Relaxed structures: F-43m BeTe(111)B on P21 Te2O5(100)

8 cells of BeTe(111)B on 3 of Te2O5(100), with [10-1] along [001]; the film is strained by +1.6% and −1.0% in the plane and −0.1% along its normal. The learned potential PET-MAD placed the film on the substrate, for up to three pairs of terminations. DFT then relaxed up to 6 Å on each side of the interface, with the rest of the substrate held and the rest of the film rigid, and the same atoms of each slab alone.

The strained slab of F-43m BeTe(111)B alone (56 Be and 56 Te atoms), relaxed in r2SCAN+rVV10:
112
Lattice="0 7.9026 0 -14.0423 0 0 0 0 38.4" pbc="T T F"
Te -11.993 0.217 7.689
Te -4.973 0.298 7.689
Te -8.432 2.234 7.697
Te -11.993 4.249 7.689
Te -4.971 4.169 7.689
Te -1.411 6.186 7.698
Be -9.933 0.728 8.738
Be -12.592 2.233 8.748
Be -6.142 2.234 8.682
Be -9.932 3.741 8.737
Be -2.911 4.679 8.738
Be -13.163 6.185 8.683
Be -5.572 6.184 8.747
Be -2.912 7.692 8.737
Te -9.653 0.243 11.085
Te -2.632 0.277 11.084
Te -13.188 2.235 11.084
Te -6.15 2.236 11.105
Te -9.653 4.228 11.084
Te -2.632 4.194 11.085
Te -13.172 6.187 11.105
Te -6.167 6.186 11.084
Be -0.306 0.241 11.895
Be -7.327 0.279 11.895
Be -10.847 2.236 11.904
Be -3.852 2.236 11.897
Be -7.327 4.192 11.895
Be -0.305 4.23 11.895
Be -10.873 6.187 11.897
Be -3.826 6.187 11.904
Te -7.346 0.261 14.343
Te -0.325 0.261 14.343
Te -10.857 2.237 14.343
Te -3.836 2.237 14.343
Te -7.346 4.212 14.343
Te -0.325 4.212 14.343
Te -10.857 6.188 14.343
Te -3.836 6.188 14.343
Be -12.039 0.261 15.154
Be -5.018 0.261 15.154
Be -8.529 2.237 15.154
Be -1.508 2.237 15.154
Be -12.039 4.213 15.154
Be -5.018 4.213 15.154
Be -8.529 6.188 15.154
Be -1.508 6.188 15.154
Te -12.027 0.261 17.6
Te -5.006 0.261 17.6
Te -8.516 2.237 17.6
Te -1.495 2.237 17.6
Te -12.027 4.212 17.6
Te -5.006 4.212 17.6
Te -8.516 6.188 17.6
Te -1.495 6.188 17.6
Be -9.699 0.261 18.412
Be -2.678 0.261 18.412
Be -13.21 2.237 18.412
Be -6.189 2.237 18.412
Be -9.699 4.213 18.412
Be -2.678 4.213 18.412
Be -13.21 6.188 18.412
Be -6.189 6.188 18.412
Te -9.687 0.261 20.857
Te -2.665 0.261 20.857
Te -13.197 2.237 20.857
Te -6.176 2.237 20.857
Te -9.687 4.212 20.857
Te -2.665 4.212 20.857
Te -13.197 6.188 20.857
Te -6.176 6.188 20.857
Be -7.359 0.261 21.669
Be -0.338 0.261 21.669
Be -10.869 2.237 21.669
Be -3.848 2.237 21.669
Be -7.359 4.213 21.669
Be -0.338 4.213 21.669
Be -10.869 6.188 21.669
Be -3.848 6.188 21.669
Te -7.346 0.261 24.114
Te -0.325 0.261 24.114
Te -10.857 2.237 24.114
Te -3.836 2.237 24.114
Te -7.346 4.212 24.114
Te -0.325 4.212 24.114
Te -10.857 6.188 24.114
Te -3.836 6.188 24.114
Be -12.043 0.262 24.88
Be -5.024 0.262 24.872
Be -8.534 2.241 24.898
Be -1.513 2.234 24.899
Be -12.045 4.213 24.872
Be -5.022 4.213 24.88
Be -8.534 6.185 24.899
Be -1.513 6.193 24.898
Te -4.993 0.262 27.35
Te -12.014 4.213 27.35
Te -1.553 2.174 27.412
Te -8.573 2.302 27.407
Te -8.574 6.125 27.412
Te -1.552 6.253 27.407
Te -12.042 0.26 27.472
Te -5.02 4.211 27.472
Be -6.254 2.186 27.647
Be -13.275 6.138 27.647
Be -9.654 0.263 27.666
Be -13.274 2.287 27.651
Be -2.633 4.214 27.666
Be -6.253 6.239 27.651
Be -2.765 0.261 28.505
Be -9.786 4.213 28.505
Te -2.988 0.245 30.716
Te -10.01 4.196 30.716
